Relaxed crystal structures

Sc6SbS4 (Cmcm), relaxed in r2SCAN:
{"group": "Cmcm", "cell": {"a": 3.77, "b": 12.114, "c": 18.675}, "sites": [["Sc", "4a", 0, 0, 0], ["Sc", "4c", 0, 0.1518, 0.25], ["Sc", "8f", 0, 0.2738, 0.5848], ["Sc", "8f", 0, 0.4595, 0.1596], ["Sb", "4c", 0, 0.8327, 0.25], ["S", "8f", 0, 0.0916, 0.1227], ["S", "8f", 0, 0.3615, 0.0409]]}

PbBi6S4 (R-3m), relaxed in r2SCAN:
{"group": "R-3m", "cell": {"a": 4.249, "c": 64.05}, "sites": [["Pb", "3a", 0, 0, 0], ["S", "6c", 0, 0, 0.36], ["Bi", "6c", 0, 0, 0.7205], ["S", "6c", 0, 0, 0.0746], ["Bi", "6c", 0, 0, 0.45], ["Bi", "6c", 0, 0, 0.8103]]}

SrBi6S4 (R-3m), relaxed in r2SCAN:
{"group": "R-3m", "cell": {"a": 4.263, "c": 64.259}, "sites": [["Sr", "3a", 0, 0, 0], ["S", "6c", 0, 0, 0.36], ["Bi", "6c", 0, 0, 0.7212], ["S", "6c", 0, 0, 0.075], ["Bi", "6c", 0, 0, 0.4503], ["Bi", "6c", 0, 0, 0.8105]]}

CaBi6S4 (R-3m), relaxed in r2SCAN:
{"group": "R-3m", "cell": {"a": 4.207, "c": 64.793}, "sites": [["Ca", "3a", 0, 0, 0], ["S", "6c", 0, 0, 0.3574], ["Bi", "6c", 0, 0, 0.7188], ["S", "6c", 0, 0, 0.0729], ["Bi", "6c", 0, 0, 0.4495], ["Bi", "6c", 0, 0, 0.8099]]}

CaBi6S4 (P-3m1), relaxed in r2SCAN:
{"group": "P-3m1", "cell": {"a": 4.183, "c": 22.054}, "sites": [["Ca", "1a", 0, 0, 0], ["S", "2d", "1/3", "2/3", 0.0711], ["Bi", "2d", "1/3", "2/3", 0.8458], ["S", "2c", 0, 0, 0.2155], ["Bi", "2d", "1/3", "2/3", 0.3461], ["Bi", "2d", "1/3", "2/3", 0.5735]]}

CaBi6S4 (P-3m1), relaxed in r2SCAN:
{"group": "P-3m1", "cell": {"a": 4.182, "c": 43.95}, "sites": [["S", "1a", 0, 0, 0], ["Ca", "2d", "1/3", "2/3", 0.0365], ["S", "2d", "1/3", "2/3", 0.9279], ["Bi", "2c", 0, 0, 0.1138], ["S", "2d", "1/3", "2/3", 0.1446], ["Bi", "2d", "1/3", "2/3", 0.7901], ["Bi", "2c", 0, 0, 0.2502], ["Bi", "2d", "1/3", "2/3", 0.6762], ["Bi", "2c", 0, 0, 0.3641], ["S", "2d", "1/3", "2/3", 0.4286], ["Bi", "2d", "1/3", "2/3", 0.5403], ["S", "1b", 0, 0, 0.5]]}

CaBi6S4 (R-3m), relaxed in r2SCAN:
{"group": "R-3m", "cell": {"a": 4.161, "c": 68.631}, "sites": [["Ca", "3a", 0, 0, 0], ["S", "6c", 0, 0, 0.3563], ["Bi", "6c", 0, 0, 0.7166], ["S", "6c", 0, 0, 0.0697], ["Bi", "6c", 0, 0, 0.7831], ["Bi", "6c", 0, 0, 0.1424]]}

YBi6S4 (R-3m), relaxed in r2SCAN:
{"group": "R-3m", "cell": {"a": 4.277, "c": 63.512}, "sites": [["Y", "3a", 0, 0, 0], ["S", "6c", 0, 0, 0.3549], ["Bi", "6c", 0, 0, 0.7212], ["S", "6c", 0, 0, 0.073], ["Bi", "6c", 0, 0, 0.4501], ["Bi", "6c", 0, 0, 0.8105]]}

CaBi6S4 (P-3m1), relaxed in r2SCAN:
{"group": "P-3m1", "cell": {"a": 4.183, "c": 88.072}, "sites": [["S", "1a", 0, 0, 0], ["Ca", "2d", "1/3", "2/3", 0.0182], ["S", "2d", "1/3", "2/3", 0.964], ["Bi", "2c", 0, 0, 0.0568], ["S", "2d", "1/3", "2/3", 0.0722], ["Bi", "2d", "1/3", "2/3", 0.8952], ["Bi", "2c", 0, 0, 0.125], ["Bi", "2d", "1/3", "2/3", 0.8382], ["Bi", "2c", 0, 0, 0.182], ["S", "2d", "1/3", "2/3", 0.2147], ["Bi", "2d", "1/3", "2/3", 0.7699], ["S", "2c", 0, 0, 0.2509], ["Ca", "2d", "1/3", "2/3", 0.2687], ["S", "2d", "1/3", "2/3", 0.7135], ["Bi", "2c", 0, 0, 0.3073], ["S", "2d", "1/3", "2/3", 0.3227], ["Bi", "2d", "1/3", "2/3", 0.6447], ["Bi", "2c", 0, 0, 0.3754], ["Bi", "2d", "1/3", "2/3", 0.5878], ["Bi", "2c", 0, 0, 0.4323], ["S", "2d", "1/3", "2/3", 0.4644], ["Bi", "2d", "1/3", "2/3", 0.5201], ["S", "1b", 0, 0, 0.5]]}
